Relaxed point defects in Ge15Si8 (Pm-3n)

Each is one defect in a periodic cell, named by the atoms that it adds and removes. Nearby atoms may have rearranged, and its site needn't be the most stable one. Unless it was free, the lattice is the bulk crystal's, which may come from another functional.

One interstitial Si atom (Ge60Si33, charge -1, atomic moments summing to 0.5 μB), loosely relaxed in r2SCAN+rVV10:
93
Lattice="10.4188 10.4188 0 10.4188 0 -10.4188 0 10.4188 -10.4188" pbc="T T T"
Si 12.323 12.297 -18.978
Si 18.862 18.884 -18.952
Ge 15.625 14.358 -18.811
Ge 15.615 16.833 -18.819
Ge 9.12 10.414 -17.763
Ge 11.56 10.416 -17.688
Si 13.681 13.63 -17.59
Si 17.535 17.546 -17.57
Ge 12.468 15.579 -16.878
Ge 18.811 15.641 -16.885
Ge 7.823 10.409 -15.666
Ge 16.957 12.48 -15.652
Ge 11.843 11.741 -15.648
Ge 14.46 12.478 -15.622
Ge 14.381 18.776 -15.646
Ge 16.849 18.796 -15.644
Si 13.946 10.419 -14.508
Ge 12.454 15.62 -14.408
Ge 18.805 15.635 -14.415
Si 7.122 7.129 -13.717
Si 13.725 7.083 -13.737
Si 7.149 13.682 -13.713
Si 13.707 13.709 -13.713
Si 17.584 13.705 -13.704
Si 13.69 17.543 -13.707
Ge 9.13 10.387 -13.583
Ge 11.625 10.415 -13.507
Ge 10.421 5.193 -13.049
Ge 10.424 15.613 -13.035
Ge 15.637 14.384 -12.466
Ge 15.62 16.851 -12.466
Si 12.367 8.424 -12.379
Si 8.496 12.338 -12.362
Si 18.922 12.338 -12.374
Si 12.345 18.891 -12.352
Si 8.469 8.458 -12.343
Si 12.374 12.341 -12.314
Ge 10.43 3.159 -11.681
Ge 10.421 7.216 -11.672
Ge 10.43 13.585 -11.662
Ge 10.42 17.649 -11.657
Ge 17.644 9.174 -10.458
Ge 3.186 11.63 -10.459
Ge 17.655 11.646 -10.46
Ge 5.198 7.805 -10.425
Ge 15.613 7.787 -10.437
Ge 3.163 9.168 -10.413
Ge 7.246 9.171 -10.418
Ge 13.586 9.16 -10.444
Ge 7.265 11.637 -10.429
Ge 13.61 11.63 -10.404
Ge 5.228 12.995 -10.431
Ge 15.636 13.017 -10.434
Ge 10.411 3.168 -9.212
Ge 10.419 7.226 -9.198
Ge 10.435 13.584 -9.192
Ge 10.409 17.668 -9.185
Si 8.462 1.946 -8.536
Si 1.92 8.489 -8.466
Si 8.498 8.478 -8.501
Si 12.348 8.466 -8.505
Si 8.513 12.336 -8.502
Si 12.358 12.332 -8.491
Ge 5.211 3.977 -8.399
Ge 5.205 6.448 -8.381
Ge 10.43 5.19 -7.827
Ge 10.435 15.627 -7.824
Ge 9.192 10.405 -7.259
Ge 11.659 10.396 -7.262
Si 7.135 3.28 -7.16
Si 13.689 7.105 -7.157
Si 7.175 13.707 -7.172
Si 7.157 7.116 -7.15
Si 3.276 7.152 -7.141
Si 13.71 13.693 -7.146
Ge 2.05 5.207 -6.452
Ge 8.395 5.189 -6.462
Ge 3.992 2.014 -5.232
Ge 6.46 2.021 -5.229
Ge 6.48 8.331 -5.212
Ge 4.027 8.386 -5.216
Ge 7.824 10.406 -5.222
Ge 13.03 10.395 -5.226
Ge 2.044 5.172 -3.986
Ge 8.397 5.184 -3.989
Si 3.296 3.25 -3.304
Si 7.16 7.105 -3.28
Ge 9.191 10.404 -3.189
Ge 11.657 10.394 -3.187
Si 1.936 1.906 -1.955
Ge 5.221 3.944 -2.049
Ge 5.222 6.413 -2.047
Si 8.498 8.477 -1.939

Ge in place of one Si atom (Ge61Si31, charge -2), loosely relaxed in r2SCAN+rVV10:
92
Lattice="10.4188 10.4188 0 10.4188 0 -10.4188 0 10.4188 -10.4188" pbc="T T T"
Ge 11.595 11.587 -19.671
Si 18.895 18.917 -18.912
Ge 15.619 16.859 -18.811
Ge 15.588 14.385 -18.718
Ge 9.169 10.416 -17.651
Si 13.574 13.565 -17.686
Ge 11.631 10.333 -17.595
Si 17.541 17.559 -17.562
Ge 12.535 15.578 -16.866
Ge 18.79 15.634 -16.869
Ge 14.396 12.537 -15.674
Ge 7.792 10.425 -15.623
Ge 13.067 10.455 -15.612
Ge 16.873 12.453 -15.633
Ge 14.378 18.781 -15.629
Ge 16.847 18.801 -15.626
Ge 12.44 15.617 -14.387
Ge 18.802 15.636 -14.398
Si 7.134 7.143 -13.702
Si 13.695 7.15 -13.704
Si 7.137 13.708 -13.677
Si 13.687 13.702 -13.694
Si 17.568 13.698 -13.706
Si 13.685 17.541 -13.695
Ge 9.183 10.428 -13.595
Ge 11.661 10.422 -13.596
Ge 10.42 5.212 -13.041
Ge 10.414 15.632 -13.008
Ge 15.631 14.383 -12.471
Ge 15.627 16.853 -12.462
Si 12.34 8.494 -12.353
Si 18.919 12.35 -12.355
Si 8.49 8.498 -12.344
Si 12.349 12.348 -12.339
Si 8.49 12.351 -12.341
Si 12.34 18.895 -12.343
Ge 10.42 3.182 -11.671
Ge 10.416 7.243 -11.653
Ge 10.419 13.591 -11.65
Ge 10.404 17.667 -11.644
Ge 3.248 11.62 -10.506
Ge 5.216 7.787 -10.419
Ge 15.622 7.821 -10.419
Ge 3.191 9.155 -10.426
Ge 7.245 9.187 -10.414
Ge 13.589 9.184 -10.426
Ge 17.659 9.196 -10.424
Ge 7.244 11.661 -10.41
Ge 13.598 11.652 -10.42
Ge 17.672 11.662 -10.419
Ge 15.64 13.027 -10.428
Ge 5.227 13.058 -10.38
Ge 10.34 3.241 -9.208
Ge 10.421 7.242 -9.176
Ge 10.426 13.592 -9.179
Ge 10.41 17.673 -9.179
Si 8.468 1.952 -8.48
Si 1.928 8.46 -8.47
Si 8.496 8.498 -8.49
Si 12.35 8.491 -8.493
Si 12.353 12.342 -8.495
Si 8.505 12.35 -8.481
Ge 5.216 3.971 -8.38
Ge 5.23 6.435 -8.376
Ge 10.461 5.225 -7.773
Ge 10.408 15.633 -7.816
Si 13.698 7.137 -7.156
Ge 9.194 10.422 -7.242
Ge 11.663 10.414 -7.247
Si 7.126 3.283 -7.118
Si 3.291 7.117 -7.148
Si 7.153 7.14 -7.128
Si 7.155 13.696 -7.137
Si 13.702 13.691 -7.141
Ge 2.035 5.202 -6.456
Ge 8.396 5.206 -6.439
Ge 3.976 2.032 -5.212
Ge 6.44 2.043 -5.185
Ge 3.968 8.389 -5.223
Ge 6.441 8.383 -5.21
Ge 7.82 10.425 -5.204
Ge 13.025 10.402 -5.205
Ge 2.039 5.225 -3.988
Ge 8.38 5.214 -3.964
Si 3.282 3.296 -3.303
Si 7.129 7.141 -3.282
Ge 9.188 10.417 -3.168
Ge 11.655 10.408 -3.165
Si 1.954 1.925 -1.956
Ge 5.201 3.978 -2.024
Ge 5.199 6.451 -2.039
Si 8.482 8.494 -1.927

Si in place of one Ge atom (Ge59Si33, charge -2), loosely relaxed in r2SCAN+rVV10:
92
Lattice="10.4188 10.4188 0 10.4188 0 -10.4188 0 10.4188 -10.4188" pbc="T T T"
Si 12.37 12.381 -18.903
Si 18.889 18.909 -18.919
Ge 15.631 14.369 -18.761
Ge 15.617 16.847 -18.802
Ge 9.164 10.429 -17.704
Ge 11.613 10.437 -17.708
Si 17.542 17.564 -17.555
Si 13.736 13.633 -17.453
Ge 12.46 15.599 -16.859
Ge 18.807 15.647 -16.861
Si 12.4 9.671 -15.628
Ge 7.844 10.425 -15.627
Ge 14.338 12.125 -15.631
Ge 16.837 12.476 -15.628
Ge 14.381 18.783 -15.628
Ge 16.857 18.814 -15.626
Ge 12.458 15.598 -14.4
Ge 18.806 15.646 -14.39
Si 13.732 13.631 -13.807
Si 7.122 7.145 -13.698
Si 13.676 7.14 -13.707
Si 7.145 13.712 -13.693
Si 17.584 13.708 -13.708
Si 13.687 17.533 -13.697
Ge 9.162 10.429 -13.551
Ge 11.61 10.436 -13.549
Ge 10.424 5.216 -13.028
Ge 10.421 15.634 -13.033
Ge 15.627 14.366 -12.497
Ge 15.616 16.844 -12.455
Si 12.366 12.379 -12.355
Si 18.923 12.36 -12.354
Si 12.348 18.901 -12.355
Si 8.469 8.49 -12.333
Si 12.337 8.502 -12.342
Si 8.486 12.367 -12.33
Ge 10.432 3.179 -11.66
Ge 10.41 7.251 -11.654
Ge 10.432 13.599 -11.651
Ge 10.413 17.668 -11.658
Ge 5.205 7.807 -10.416
Ge 15.624 7.807 -10.421
Ge 3.171 9.179 -10.427
Ge 7.239 9.194 -10.403
Ge 13.59 9.179 -10.411
Ge 17.658 9.193 -10.431
Ge 3.172 11.657 -10.412
Ge 7.248 11.671 -10.402
Ge 13.59 11.656 -10.429
Ge 17.666 11.67 -10.433
Ge 5.213 13.033 -10.406
Ge 15.63 13.032 -10.433
Ge 10.434 3.179 -9.188
Ge 10.415 7.249 -9.178
Ge 10.433 13.599 -9.179
Ge 10.412 17.67 -9.181
Si 8.488 1.949 -8.507
Si 1.921 8.502 -8.496
Si 8.49 8.499 -8.481
Si 12.35 8.483 -8.483
Si 12.36 12.348 -8.494
Si 8.507 12.36 -8.483
Ge 5.217 3.982 -8.389
Ge 5.199 6.455 -8.369
Ge 10.424 5.215 -7.805
Ge 10.425 15.637 -7.808
Ge 11.665 10.419 -7.251
Ge 9.199 10.432 -7.247
Si 7.147 3.295 -7.145
Si 3.26 7.141 -7.13
Si 13.688 7.117 -7.14
Si 7.131 7.158 -7.117
Si 7.167 13.71 -7.127
Si 13.716 13.692 -7.135
Ge 2.04 5.202 -6.446
Ge 8.384 5.222 -6.443
Ge 3.998 2.027 -5.211
Ge 6.471 2.04 -5.21
Ge 3.951 8.383 -5.208
Ge 6.453 8.434 -5.209
Ge 13.032 10.409 -5.21
Ge 7.836 10.468 -5.208
Ge 2.039 5.202 -3.974
Ge 8.382 5.221 -3.975
Si 3.296 3.272 -3.287
Si 7.129 7.159 -3.301
Ge 9.197 10.431 -3.171
Ge 11.663 10.417 -3.17
Ge 5.216 3.981 -2.031
Ge 5.197 6.454 -2.049
Si 1.941 1.927 -1.929
Si 8.488 8.497 -1.936
